Relaxed structures from a DFT study of interstitial H at the Si core of the basal 90° Shockley partial in SiC (P63mc)

They can include metastable forms and reference structures, such as a clean host or a free molecule. Learned potentials proposed many of the starting structures, and made any amorphous part.

The defect in the dipole's cell (C448HSi448, charge +1), relaxed in r2SCAN:
897
Lattice="19.5527 -20.1928 -1.5565 17.7566 20.1928 1.5522 0 0 12.3107" pbc="T T T"
Si 8.975 -2.386 -0.185
C 8.89 -5.505 -0.063
C 17.586 -17.965 -0.009
Si 19.378 -17.34 -0.006
C 19.457 -15.448 -0.009
Si 15.942 -14.793 -0.009
Si 21.247 -14.822 -0.01
C 15.97 -12.905 -0.01
C 21.285 -12.92 -0.012
Si 14.206 -12.274 -0.01
Si 19.514 -12.287 -0.011
Si 24.854 -12.309 -0.019
C 14.204 -10.403 -0.013
C 19.521 -10.396 -0.011
C 24.866 -10.397 -0.014
Si 12.429 -9.791 -0.014
Si 17.743 -9.765 -0.011
Si 23.084 -9.755 -0.012
Si 28.434 -9.761 -0.016
C 12.411 -7.918 -0.019
C 17.72 -7.873 -0.011
C 23.076 -7.843 -0.01
C 28.443 -7.829 -0.009
Si 8.883 -7.353 -0.036
Si 14.17 -7.283 -0.012
Si 19.489 -7.241 -0.01
Si 24.857 -7.199 -0.009
Si 30.236 -7.207 -0.016
C 14.129 -5.407 -0.009
C 19.435 -5.351 -0.009
C 24.829 -5.283 -0.004
C 30.263 -5.285 -0.02
Si 10.645 -4.887 -0.02
Si 5.411 -4.812 -0.021
Si 15.873 -4.749 -0.007
Si 21.199 -4.707 -0.01
Si 32.088 -4.695 -0.009
Si 26.617 -4.619 0.03
C 10.654 -3.057 -0.01
C 5.493 -2.926 -0.019
C 15.773 -2.858 0
C 21.083 -2.811 -0.013
C 32.173 -2.788 -0.013
Si 13.987 -2.254 0.002
Si 3.794 -2.238 0.011
Si 19.261 -2.198 -0.007
Si 24.631 -2.119 0.013
Si 30.39 -2.122 -0.018
C 13.783 -0.367 0.026
C 19.051 -0.312 -0.004
C 36.018 -0.304 -0.001
C 26.561 -2.677 0.089
C 4.058 -0.345 0.072
Si 5.936 0.244 0.123
Si 11.99 0.229 0.07
Si 27.154 0.539 0.359
Si 9.406 0.204 1.201
C 8.073 -3.028 1.362
Si 25.067 0.534 1.401
C 8.968 2.096 1.413
C 20.236 -17.98 1.536
C 22.122 -15.465 1.53
C 16.808 -15.433 1.529
Si 23.923 -14.85 1.522
Si 18.588 -14.807 1.529
C 13.326 -12.884 1.529
C 18.624 -12.912 1.528
C 23.955 -12.938 1.522
Si 16.858 -12.28 1.528
Si 22.18 -12.295 1.526
C 11.549 -10.412 1.526
C 16.86 -10.399 1.527
C 22.191 -10.394 1.527
C 27.54 -10.407 1.522
Si 9.772 -9.807 1.523
Si 15.084 -9.776 1.527
Si 20.409 -9.762 1.528
Si 25.761 -9.754 1.525
C 9.765 -7.944 1.51
C 15.062 -7.894 1.525
C 20.391 -7.862 1.529
C 25.762 -7.83 1.529
Si 11.529 -7.325 1.525
Si 16.823 -7.257 1.528
Si 22.166 -7.226 1.529
Si 27.549 -7.188 1.534
C 6.258 -5.456 1.515
C 11.509 -5.465 1.528
C 16.771 -5.372 1.531
C 22.117 -5.331 1.53
C 27.558 -5.264 1.545
Si 8.031 -4.877 1.457
Si 13.241 -4.788 1.529
Si 18.525 -4.727 1.531
Si 23.889 -4.678 1.533
Si 29.386 -4.658 1.535
C 2.892 -2.871 1.542
C 13.167 -2.897 1.54
C 18.41 -2.833 1.533
C 23.771 -2.783 1.535
C 29.459 -2.756 1.537
Si 6.375 -2.358 1.526
Si 11.396 -2.311 1.525
Si 16.607 -2.217 1.54
Si 21.931 -2.176 1.532
Si 33.128 -2.18 1.535
C 21.682 -0.293 1.531
C 33.385 -0.286 1.522
Si 19.883 0.329 1.54
Si 35.182 0.337 1.535
Si 29.937 0.398 1.542
C 14.38 2.178 1.549
C 19.72 2.221 1.54
C 24.908 2.385 1.548
Si 5.185 2.797 1.545
Si 10.752 2.758 1.514
Si 16.15 2.822 1.544
Si 21.46 2.867 1.539
Si 31.865 2.897 1.55
C 5.25 4.698 1.536
C 10.688 4.661 1.53
C 16.066 4.713 1.541
C 21.393 4.75 1.543
C 31.922 4.779 1.545
Si 7.058 5.309 1.508
Si 12.469 5.316 1.538
Si 17.835 5.356 1.541
Si 23.141 5.406 1.55
Si 28.424 5.458 1.549
C 7.078 7.231 1.527
C 12.444 7.228 1.54
C 17.797 7.251 1.542
C 23.117 7.283 1.546
C 28.425 7.319 1.542
Si 10.655 7.854 1.537
Si 16.012 7.87 1.542
Si 21.339 7.889 1.543
Si 26.65 7.916 1.547
C 10.658 9.774 1.541
C 16.007 9.766 1.543
C 21.329 9.766 1.542
C 26.644 9.775 1.537
Si 14.23 10.402 1.544
Si 19.558 10.397 1.543
Si 24.867 10.384 1.539
C 24.866 12.25 1.534
C 14.253 12.31 1.547
C 19.573 12.287 1.544
Si 16.043 12.928 1.547
Si 21.348 12.899 1.542
C 16.099 14.824 1.55
C 21.391 14.781 1.543
Si 27.663 -2.094 1.603
C 11.155 -0.421 1.591
C 1.349 -0.317 1.554
C 16.389 -0.331 1.557
Si 3.158 0.303 1.569
Si 14.567 0.285 1.582
C 3.356 2.195 1.552
C 30.087 2.287 1.56
Si 26.657 2.991 1.6
C 26.664 4.844 1.57
Si 17.896 15.449 1.55
C 18.009 17.346 1.557
Si 16.264 17.993 1.555
C 28.161 -0.237 1.717
C 6.747 -0.522 1.758
C 8.279 -0.527 2.471
Si 8.81 -2.358 2.905
Si 8.883 -7.34 3.045
C 8.879 -5.481 3.019
Si 10.618 -4.832 3.049
Si 24.679 -2.122 3.041
C 24.406 -0.238 2.996
C 30.825 -0.25 3.027
Si 22.544 0.361 3.046
Si 7.943 2.72 2.971
C 7.955 4.643 3.026
C 17.578 -17.965 3.069
Si 19.372 -17.34 3.071
C 19.454 -15.448 3.069
Si 15.952 -14.781 3.068
Si 21.244 -14.822 3.067
C 15.977 -12.898 3.068
C 21.283 -12.92 3.065
Si 14.209 -12.276 3.069
Si 19.512 -12.287 3.067
Si 24.856 -12.311 3.058
C 14.206 -10.406 3.067
C 19.52 -10.396 3.067
C 24.867 -10.398 3.063
Si 12.432 -9.795 3.064
Si 17.742 -9.767 3.067
Si 23.085 -9.756 3.066
Si 28.433 -9.76 3.064
C 12.418 -7.928 3.059
C 17.719 -7.875 3.068
C 23.076 -7.844 3.067
C 28.442 -7.829 3.073
Si 14.173 -7.284 3.063
Si 19.488 -7.242 3.068
Si 24.858 -7.201 3.068
Si 30.236 -7.207 3.076
C 14.133 -5.408 3.064
C 19.433 -5.353 3.07
C 24.832 -5.288 3.068
C 30.264 -5.287 3.085
Si 5.411 -4.818 3.065
Si 15.873 -4.747 3.07
Si 21.196 -4.71 3.069
Si 32.091 -4.7 3.076
Si 26.621 -4.623 3.074
C 5.498 -2.94 3.073
C 10.576 -2.937 3.055
C 15.769 -2.854 3.077
C 21.077 -2.817 3.069
C 32.186 -2.802 3.082
C 26.573 -2.687 3.074
Si 3.789 -2.248 3.081
Si 13.978 -2.248 3.084
Si 19.258 -2.2 3.073
Si 30.418 -2.115 3.076
C 13.698 -0.366 3.139
C 3.976 -0.35 3.111
C 19.041 -0.316 3.072
C 36.011 -0.303 3.084
Si 5.769 0.241 3.147
Si 0.514 0.321 3.098
Si 17.241 0.311 3.085
Si 32.572 0.361 3.063
C 6.071 2.132 3.068
C 11.661 2.12 3.085
C 17.067 2.205 3.081
C 22.35 2.247 3.078
C 32.714 2.254 3.08
C 27.526 2.375 3.143
Si 2.493 2.831 3.094
Si 13.451 2.783 3.088
Si 18.819 2.845 3.077
Si 24.064 2.931 3.098
Si 34.492 2.872 3.08
Si 29.277 3.001 3.095
C 13.376 4.682 3.079
C 18.738 4.731 3.079
C 24.028 4.801 3.098
C 29.3 4.849 3.083
Si 9.759 5.28 3.064
Si 15.155 5.336 3.081
Si 20.496 5.376 3.081
Si 25.779 5.446 3.104
Si 31.071 5.438 3.084
C 9.758 7.21 3.075
C 15.121 7.24 3.081
C 20.462 7.263 3.081
C 25.769 7.31 3.089
Si 7.979 7.864 3.069
Si 13.333 7.861 3.081
Si 18.681 7.879 3.08
Si 23.992 7.905 3.084
Si 29.31 7.919 3.082
C 13.332 9.769 3.083
C 18.672 9.766 3.081
C 23.983 9.77 3.079
Si 11.554 10.419 3.081
Si 16.899 10.399 3.082
Si 22.211 10.391 3.08
C 11.569 12.345 3.085
C 16.92 12.298 3.085
C 22.218 12.27 3.08
Si 13.369 12.949 3.085
Si 18.701 12.918 3.084
Si 23.991 12.869 3.073
C 18.756 14.808 3.087
C 13.415 14.851 3.088
Si 20.542 15.427 3.085
Si 15.228 15.464 3.089
C 15.335 17.363 3.092
Si 18.917 17.979 3.097
Si 11.819 0.22 3.186
Si 27.875 0.564 3.434
Si 8.341 0.214 4.293
C 8.059 -3.007 4.495
Si 29.969 0.539 4.478
C 8.797 2.082 4.503
C 20.234 -17.978 4.609
C 22.121 -15.463 4.604
C 16.805 -15.435 4.608
Si 18.587 -14.809 4.608
Si 23.922 -14.848 4.597
C 13.322 -12.891 4.607
C 18.623 -12.913 4.607
C 23.954 -12.937 4.597
Si 16.858 -12.28 4.607
Si 22.18 -12.295 4.603
C 11.549 -10.413 4.603
C 16.859 -10.398 4.607
C 22.191 -10.394 4.604
C 27.539 -10.408 4.599
Si 9.773 -9.809 4.598
Si 15.084 -9.775 4.605
Si 20.409 -9.761 4.606
Si 25.761 -9.754 4.603
C 9.766 -7.947 4.583
C 15.061 -7.892 4.604
C 20.393 -7.86 4.607
C 25.761 -7.829 4.607
Si 11.528 -7.323 4.589
Si 16.823 -7.257 4.606
Si 22.169 -7.224 4.606
Si 27.544 -7.181 4.612
C 6.259 -5.463 4.597
C 11.507 -5.46 4.582
C 16.77 -5.372 4.608
C 22.124 -5.325 4.607
C 27.535 -5.243 4.624
Si 8.022 -4.868 4.556
Si 13.248 -4.799 4.603
Si 18.524 -4.727 4.609
Si 23.901 -4.671 4.605
Si 29.34 -4.608 4.61
C 2.895 -2.865 4.622
C 13.182 -2.919 4.612
C 18.409 -2.835 4.612
C 23.808 -2.766 4.596
C 29.338 -2.629 4.608
Si 11.415 -2.365 4.625
Si 6.379 -2.299 4.609
Si 16.608 -2.217 4.616
Si 21.944 -2.174 4.6
Si 33.133 -2.177 4.613
C 1.365 -0.317 4.645
C 16.402 -0.332 4.622
C 21.69 -0.293 4.577
C 33.364 -0.283 4.615
Si 14.592 0.287 4.639
Si 19.885 0.328 4.6
Si 35.167 0.338 4.622
Si 25.11 0.388 4.591
C 3.371 2.189 4.636
C 14.396 2.18 4.622
C 19.716 2.22 4.614
C 24.955 2.285 4.629
C 30.141 2.388 4.622
Si 10.683 2.685 4.598
Si 5.206 2.783 4.628
Si 16.158 2.825 4.619
Si 21.456 2.867 4.614
Si 31.894 2.938 4.619
C 10.655 4.621 4.61
C 5.258 4.688 4.616
C 16.07 4.715 4.618
C 21.39 4.751 4.619
C 26.661 4.833 4.647
C 31.941 4.807 4.62
Si 7.065 5.295 4.588
Si 12.452 5.296 4.615
Si 17.837 5.358 4.618
Si 23.135 5.419 4.624
Si 28.424 5.449 4.63
C 7.081 7.223 4.604
C 12.436 7.217 4.617
C 17.798 7.252 4.619
C 23.113 7.291 4.622
C 28.425 7.314 4.623
Si 10.653 7.855 4.614
Si 16.013 7.871 4.619
Si 21.337 7.892 4.62
Si 26.65 7.916 4.625
C 10.658 9.775 4.619
C 16.007 9.766 4.621
C 21.327 9.768 4.619
C 26.643 9.773 4.615
Si 14.23 10.404 4.621
Si 19.557 10.397 4.621
Si 24.868 10.385 4.616
C 14.252 12.312 4.624
C 19.572 12.287 4.622
C 24.868 12.254 4.611
Si 16.043 12.929 4.624
Si 21.347 12.898 4.62
C 16.098 14.825 4.627
C 21.39 14.779 4.622
Si 17.896 15.45 4.627
C 18.008 17.349 4.634
Si 16.261 17.993 4.634
Si 27.381 -2.07 4.668
C 6.596 -0.403 4.688
Si 3.186 0.298 4.669
Si 26.663 2.976 4.667
C 11.025 -0.535 4.835
C 26.889 -0.235 4.788
C 9.483 -0.555 5.513
Si 8.975 -2.386 5.97
C 17.582 -17.965 6.143
Si 19.377 -17.341 6.148
C 19.456 -15.449 6.146
Si 15.942 -14.793 6.146
Si 21.247 -14.823 6.145
C 15.97 -12.906 6.145
C 21.284 -12.921 6.143
Si 14.206 -12.276 6.144
Si 19.514 -12.287 6.144
Si 24.854 -12.31 6.136
C 14.204 -10.404 6.144
C 19.521 -10.396 6.144
C 24.866 -10.397 6.141
Si 12.429 -9.791 6.142
Si 17.743 -9.765 6.145
Si 23.084 -9.756 6.143
Si 28.433 -9.762 6.139
C 12.411 -7.919 6.136
C 17.72 -7.874 6.145
C 23.076 -7.844 6.145
C 28.443 -7.83 6.146
Si 8.883 -7.353 6.12
Si 14.17 -7.283 6.143
Si 19.489 -7.241 6.146
Si 24.857 -7.2 6.146
Si 30.235 -7.207 6.139
C 8.89 -5.505 6.092
C 14.129 -5.407 6.146
C 19.435 -5.351 6.147
C 30.261 -5.286 6.136
Si 10.645 -4.888 6.136
Si 5.411 -4.812 6.134
Si 15.873 -4.749 6.148
Si 21.199 -4.707 6.145
Si 32.084 -4.692 6.145
C 10.654 -3.057 6.146
C 5.493 -2.926 6.137
C 21.083 -2.811 6.142
C 32.164 -2.783 6.142
Si 19.261 -2.198 6.148
Si 30.378 -2.111 6.129
C 19.051 -0.313 6.15
C 24.23 -0.261 6.098
C 30.638 -0.217 6.092
Si 22.48 0.352 6.125
Si 32.502 0.372 6.128
C 11.688 2.121 6.141
C 22.341 2.247 6.149
Si 7.955 2.723 6.09
Si 24.056 2.939 6.148
C 7.959 4.646 6.125
Si 9.76 5.283 6.144
Si 7.979 7.863 6.146
C 24.828 -5.285 6.151
Si 26.617 -4.624 6.183
C 15.772 -2.858 6.155
C 26.562 -2.685 6.241
Si 13.987 -2.254 6.157
Si 3.794 -2.238 6.167
Si 24.636 -2.119 6.164
C 13.783 -0.367 6.181
C 4.059 -0.345 6.228
C 36.015 -0.304 6.153
Si 11.99 0.229 6.225
Si 0.506 0.323 6.17
Si 17.236 0.311 6.164
C 6.101 2.141 6.184
C 17.065 2.204 6.161
C 32.701 2.256 6.157
C 27.514 2.353 6.221
Si 2.489 2.835 6.168
Si 13.463 2.795 6.152
Si 18.819 2.842 6.156
Si 34.487 2.869 6.16
Si 29.269 2.951 6.169
C 13.381 4.689 6.155
C 18.738 4.729 6.157
C 24.025 4.804 6.156
C 29.292 4.818 6.169
Si 15.158 5.339 6.155
Si 20.496 5.375 6.158
Si 25.777 5.447 6.175
Si 31.064 5.426 6.159
C 9.759 7.212 6.152
C 15.123 7.241 6.157
C 20.462 7.263 6.159
C 25.768 7.31 6.166
Si 13.334 7.86 6.155
Si 18.681 7.879 6.159
Si 23.991 7.905 6.161
Si 29.31 7.92 6.16
C 13.334 9.766 6.158
C 18.672 9.766 6.159
C 23.983 9.77 6.156
Si 11.556 10.414 6.159
Si 16.898 10.399 6.16
Si 22.21 10.391 6.158
C 11.575 12.334 6.163
C 16.919 12.298 6.163
C 22.218 12.27 6.158
Si 13.371 12.947 6.165
Si 18.701 12.918 6.162
Si 23.992 12.866 6.152
C 13.419 14.848 6.169
C 18.756 14.809 6.165
Si 20.542 15.43 6.164
Si 15.229 15.464 6.168
C 15.338 17.364 6.172
Si 18.918 17.979 6.177
Si 5.936 0.244 6.279
Si 27.161 0.541 6.499
Si 9.406 0.204 7.356
C 8.073 -3.028 7.518
Si 8.031 -4.877 7.612
Si 25.058 0.541 7.551
C 8.968 2.096 7.568
C 20.235 -17.98 7.69
C 22.122 -15.465 7.685
C 16.808 -15.432 7.684
Si 23.923 -14.85 7.677
Si 18.589 -14.806 7.684
C 13.323 -12.889 7.684
C 18.624 -12.912 7.683
C 23.955 -12.938 7.677
Si 16.858 -12.281 7.683
Si 22.18 -12.295 7.681
C 11.548 -10.413 7.682
C 16.86 -10.399 7.683
C 22.191 -10.394 7.682
C 27.54 -10.407 7.678
Si 9.772 -9.808 7.678
Si 15.084 -9.777 7.682
Si 20.409 -9.762 7.683
Si 25.761 -9.755 7.68
C 9.765 -7.944 7.666
C 15.062 -7.895 7.681
C 20.391 -7.862 7.684
C 25.762 -7.831 7.684
Si 11.529 -7.325 7.681
Si 16.823 -7.257 7.684
Si 22.166 -7.227 7.684
Si 27.549 -7.19 7.689
C 6.258 -5.457 7.671
C 11.509 -5.465 7.684
C 16.771 -5.372 7.686
C 22.117 -5.331 7.685
C 27.557 -5.266 7.7
Si 13.241 -4.787 7.684
Si 18.525 -4.727 7.686
Si 23.889 -4.678 7.687
Si 29.386 -4.659 7.689
C 2.892 -2.871 7.697
C 13.167 -2.897 7.696
C 18.41 -2.833 7.688
C 23.771 -2.781 7.687
C 29.454 -2.753 7.693
Si 6.375 -2.358 7.681
Si 11.396 -2.311 7.681
Si 16.607 -2.217 7.695
Si 21.931 -2.176 7.685
Si 33.122 -2.178 7.683
C 11.155 -0.421 7.747
C 1.349 -0.317 7.708
C 16.389 -0.331 7.712
C 21.685 -0.293 7.68
C 33.364 -0.284 7.657
Si 3.158 0.303 7.724
Si 14.567 0.285 7.737
Si 19.884 0.329 7.692
Si 35.172 0.337 7.682
Si 29.933 0.409 7.686
C 3.356 2.195 7.707
C 14.38 2.178 7.704
C 19.72 2.221 7.694
C 30.086 2.29 7.709
C 24.906 2.391 7.702
Si 5.185 2.797 7.7
Si 10.752 2.758 7.67
Si 16.15 2.822 7.699
Si 21.46 2.868 7.691
Si 31.866 2.899 7.697
Si 26.65 3.006 7.734
C 5.25 4.698 7.691
C 10.688 4.661 7.686
C 16.066 4.713 7.696
C 21.393 4.751 7.698
C 26.662 4.849 7.727
C 31.921 4.779 7.7
Si 7.058 5.309 7.664
Si 12.469 5.316 7.694
Si 17.835 5.356 7.696
Si 23.141 5.407 7.703
Si 28.425 5.457 7.703
C 7.078 7.231 7.682
C 12.444 7.228 7.695
C 17.797 7.251 7.697
C 23.117 7.283 7.701
C 28.426 7.318 7.699
Si 10.655 7.854 7.693
Si 16.012 7.87 7.697
Si 21.339 7.889 7.698
Si 26.65 7.916 7.703
C 10.658 9.774 7.697
C 16.007 9.766 7.699
C 21.329 9.766 7.697
C 26.644 9.774 7.693
Si 14.23 10.402 7.699
Si 19.558 10.397 7.698
Si 24.867 10.383 7.694
C 24.867 12.25 7.69
C 14.252 12.31 7.703
C 19.573 12.287 7.7
Si 16.042 12.929 7.702
Si 21.349 12.899 7.697
C 16.098 14.824 7.706
C 21.391 14.781 7.699
Si 17.896 15.449 7.706
C 18.008 17.346 7.712
Si 16.262 17.993 7.71
Si 27.654 -2.118 7.753
C 6.747 -0.522 7.914
C 28.153 -0.245 7.877
C 8.279 -0.527 8.627
Si 8.81 -2.358 9.061
Si 7.943 2.72 9.127
C 17.58 -17.963 9.224
Si 19.375 -17.339 9.226
C 19.455 -15.447 9.224
Si 15.954 -14.78 9.224
Si 21.245 -14.821 9.222
C 15.976 -12.899 9.223
C 21.283 -12.92 9.22
Si 14.208 -12.278 9.224
Si 19.513 -12.287 9.222
Si 24.856 -12.311 9.213
C 14.206 -10.407 9.222
C 19.52 -10.396 9.223
C 24.867 -10.398 9.219
Si 12.432 -9.795 9.22
Si 17.742 -9.767 9.222
Si 23.085 -9.757 9.221
Si 28.433 -9.76 9.22
C 12.418 -7.928 9.214
C 17.719 -7.875 9.223
C 23.076 -7.845 9.223
C 28.442 -7.828 9.229
Si 8.883 -7.34 9.2
Si 14.173 -7.284 9.218
Si 19.488 -7.242 9.223
Si 24.857 -7.202 9.223
Si 30.236 -7.207 9.232
C 8.879 -5.481 9.175
C 14.133 -5.408 9.219
C 19.433 -5.352 9.225
C 24.83 -5.289 9.223
C 30.263 -5.284 9.241
Si 5.411 -4.818 9.22
Si 10.618 -4.832 9.204
Si 15.873 -4.747 9.225
Si 21.196 -4.709 9.224
Si 32.091 -4.698 9.232
Si 26.618 -4.628 9.228
C 5.498 -2.94 9.228
C 10.576 -2.937 9.211
C 15.769 -2.854 9.232
C 21.077 -2.816 9.224
C 32.183 -2.797 9.238
C 26.567 -2.691 9.227
Si 3.789 -2.248 9.236
Si 13.978 -2.248 9.24
Si 19.258 -2.199 9.228
Si 24.672 -2.123 9.196
Si 30.413 -2.119 9.234
C 19.041 -0.315 9.225
C 36.007 -0.302 9.232
C 24.394 -0.236 9.151
C 30.815 -0.237 9.184
Si 17.241 0.311 9.239
Si 22.534 0.363 9.199
Si 32.591 0.364 9.202
C 6.07 2.132 9.223
C 11.662 2.12 9.241
C 17.067 2.205 9.235
C 22.347 2.248 9.233
C 32.715 2.257 9.233
Si 2.493 2.832 9.249
Si 13.451 2.783 9.244
Si 18.819 2.845 9.232
Si 34.496 2.874 9.233
Si 29.285 2.985 9.238
C 7.955 4.643 9.181
C 13.376 4.682 9.235
C 18.738 4.731 9.234
C 29.295 4.833 9.242
Si 9.759 5.28 9.22
Si 15.155 5.336 9.236
Si 20.496 5.376 9.236
Si 31.069 5.433 9.238
C 9.758 7.21 9.23
C 15.121 7.24 9.236
C 20.462 7.263 9.236
C 25.768 7.31 9.245
Si 7.979 7.863 9.225
Si 13.333 7.861 9.236
Si 18.681 7.879 9.236
Si 23.991 7.905 9.24
Si 29.309 7.919 9.238
C 13.332 9.769 9.238
C 18.672 9.766 9.237
C 23.983 9.77 9.234
Si 11.554 10.419 9.237
Si 16.899 10.399 9.238
Si 22.211 10.391 9.235
C 11.569 12.346 9.241
C 16.92 12.298 9.24
C 22.218 12.27 9.235
Si 18.701 12.918 9.24
Si 23.991 12.868 9.229
Si 13.368 12.95 9.24
C 18.756 14.808 9.243
C 13.413 14.853 9.242
Si 20.542 15.427 9.24
Si 15.226 15.465 9.244
C 15.331 17.366 9.246
C 13.698 -0.366 9.294
C 3.976 -0.35 9.266
Si 5.769 0.241 9.302
Si 11.819 0.22 9.342
Si 0.512 0.322 9.25
C 27.518 2.37 9.297
Si 24.059 2.935 9.253
C 24.026 4.802 9.254
Si 25.776 5.448 9.261
Si 18.916 17.979 9.251
Si 27.612 0.563 9.442
Si 8.341 0.214 10.448
H 28.77 0.265 10.469
C 9.766 -7.947 10.739
Si 11.528 -7.323 10.744
C 11.508 -5.46 10.737
Si 8.022 -4.868 10.711
C 8.059 -3.007 10.651
C 21.686 -0.292 10.733
Si 30.207 0.554 10.709
C 8.797 2.082 10.658
Si 7.065 5.295 10.743
C 20.235 -17.978 10.764
C 22.121 -15.463 10.76
C 16.807 -15.433 10.763
Si 18.589 -14.807 10.764
Si 23.922 -14.848 10.753
C 13.321 -12.892 10.763
C 18.624 -12.913 10.762
C 23.954 -12.937 10.752
Si 16.858 -12.28 10.763
Si 22.18 -12.294 10.758
C 11.549 -10.413 10.758
C 16.859 -10.398 10.762
C 22.191 -10.393 10.76
C 27.539 -10.408 10.755
Si 9.773 -9.809 10.753
Si 15.084 -9.775 10.76
Si 20.409 -9.761 10.761
Si 25.761 -9.754 10.758
C 15.062 -7.892 10.759
C 20.393 -7.86 10.762
C 25.761 -7.828 10.763
Si 16.823 -7.257 10.761
Si 22.169 -7.224 10.762
Si 27.544 -7.18 10.768
C 6.259 -5.463 10.752
C 16.771 -5.372 10.764
C 22.124 -5.325 10.763
C 27.534 -5.239 10.78
Si 13.248 -4.799 10.758
Si 18.524 -4.727 10.764
Si 23.9 -4.67 10.761
Si 29.339 -4.606 10.767
C 2.894 -2.865 10.777
C 13.182 -2.919 10.767
C 18.409 -2.834 10.767
C 23.806 -2.765 10.752
C 29.338 -2.617 10.767
Si 11.415 -2.365 10.781
Si 6.379 -2.299 10.764
Si 16.608 -2.217 10.771
Si 21.942 -2.173 10.756
Si 33.137 -2.179 10.768
Si 27.367 -2.073 10.822
C 6.596 -0.403 10.843
C 1.364 -0.317 10.798
C 16.402 -0.331 10.778
C 33.371 -0.281 10.766
Si 3.185 0.298 10.823
Si 14.592 0.287 10.795
Si 19.882 0.329 10.755
Si 35.176 0.339 10.775
Si 25.064 0.387 10.764
C 3.371 2.189 10.791
C 14.396 2.18 10.777
C 19.715 2.221 10.77
C 24.946 2.285 10.786
C 30.143 2.376 10.779
Si 10.683 2.685 10.753
Si 5.205 2.783 10.784
Si 16.158 2.825 10.775
Si 21.454 2.868 10.771
Si 31.91 2.947 10.776
Si 26.653 2.975 10.839
C 10.655 4.621 10.765
C 5.258 4.688 10.771
C 16.07 4.715 10.774
C 21.39 4.752 10.774
C 26.659 4.829 10.801
C 31.939 4.807 10.777
Si 12.452 5.296 10.771
Si 17.837 5.358 10.774
Si 23.134 5.419 10.781
Si 28.422 5.444 10.789
C 7.081 7.223 10.759
C 12.435 7.217 10.773
C 17.798 7.252 10.775
C 23.113 7.291 10.778
C 28.425 7.31 10.778
Si 10.653 7.855 10.769
Si 16.013 7.871 10.774
Si 21.337 7.892 10.776
Si 26.65 7.914 10.781
C 10.658 9.775 10.774
C 16.007 9.766 10.776
C 21.327 9.767 10.774
C 26.644 9.772 10.771
Si 14.23 10.404 10.776
Si 19.557 10.397 10.776
Si 24.868 10.385 10.772
C 14.252 12.313 10.778
C 19.572 12.287 10.777
C 24.868 12.254 10.767
Si 16.043 12.93 10.779
Si 21.348 12.898 10.775
C 16.098 14.825 10.782
C 21.39 14.779 10.777
Si 17.896 15.45 10.782
C 18.007 17.349 10.789
Si 16.259 17.994 10.787
C 26.839 -0.235 10.922
C 11.025 -0.535 10.991
C 9.483 -0.555 11.668
Si 7.955 2.723 12.246
C 24.212 -0.265 12.267
C 30.706 -0.229 12.283
Si 0.508 0.323 12.325
Si 17.235 0.311 12.32
Si 22.469 0.352 12.287
Si 32.557 0.372 12.31
C 6.101 2.141 12.339
C 11.688 2.121 12.296
C 17.064 2.204 12.316
C 22.338 2.247 12.306
C 32.708 2.258 12.316
Si 2.49 2.835 12.324
Si 13.463 2.795 12.307
Si 18.819 2.842 12.313
Si 24.053 2.937 12.311
Si 29.265 2.945 12.342
Si 34.495 2.872 12.318
C 7.959 4.646 12.281
C 13.381 4.689 12.31
C 18.738 4.729 12.313
C 24.024 4.803 12.313
C 29.293 4.812 12.324
Si 9.76 5.283 12.299
Si 15.158 5.339 12.311
Si 20.496 5.374 12.314
Si 25.777 5.443 12.336
Si 31.063 5.426 12.319
C 9.759 7.212 12.307
C 15.123 7.241 12.312
C 20.462 7.262 12.315
C 25.768 7.307 12.321
Si 7.979 7.863 12.302
Si 13.334 7.86 12.31
Si 18.681 7.879 12.314
Si 23.991 7.904 12.317
Si 29.31 7.919 12.315
C 13.334 9.766 12.313
C 18.672 9.766 12.315
C 23.984 9.769 12.312
Si 11.556 10.414 12.314
Si 16.898 10.399 12.315
Si 22.211 10.391 12.313
C 11.575 12.334 12.318
C 16.92 12.298 12.318
C 22.218 12.27 12.313
Si 13.371 12.947 12.319
Si 18.701 12.918 12.317
Si 23.992 12.866 12.308
C 13.42 14.848 12.323
C 18.756 14.809 12.32
Si 20.542 15.43 12.319
Si 15.23 15.464 12.322
C 15.34 17.364 12.326
Si 18.918 17.98 12.331
C 27.513 2.35 12.375
